Relaxed structures from a DFT study of a free-standing (110) film of 2 cation layers cut from rutile (P42/mnm) GeO2; bare

They can include metastable forms, forms that only their symmetry keeps from distorting, and reference structures, such as a clean host or a free molecule. Many lattices were held, and may come from another functional. Learned potentials proposed many of the starting structures, and made any amorphous part.

A film (4 Ge and 8 O atoms), relaxed in r2SCAN+rVV10:
12
Lattice="2.8746 0 0 0 6.2284 0 0 0 19.8" pbc="T T F"
O 0.041 3.135 6.976
Ge 1.478 3.134 8.03
O 1.479 1.184 8.225
O 1.479 5.084 8.23
Ge 0.042 0.021 8.59
O 0.041 3.133 9.43
O 0.041 0.025 10.37
Ge 0.042 3.137 11.21
O 1.479 1.973 11.575
O 1.479 4.302 11.57
Ge 1.478 0.023 11.77
O 0.041 0.022 12.824
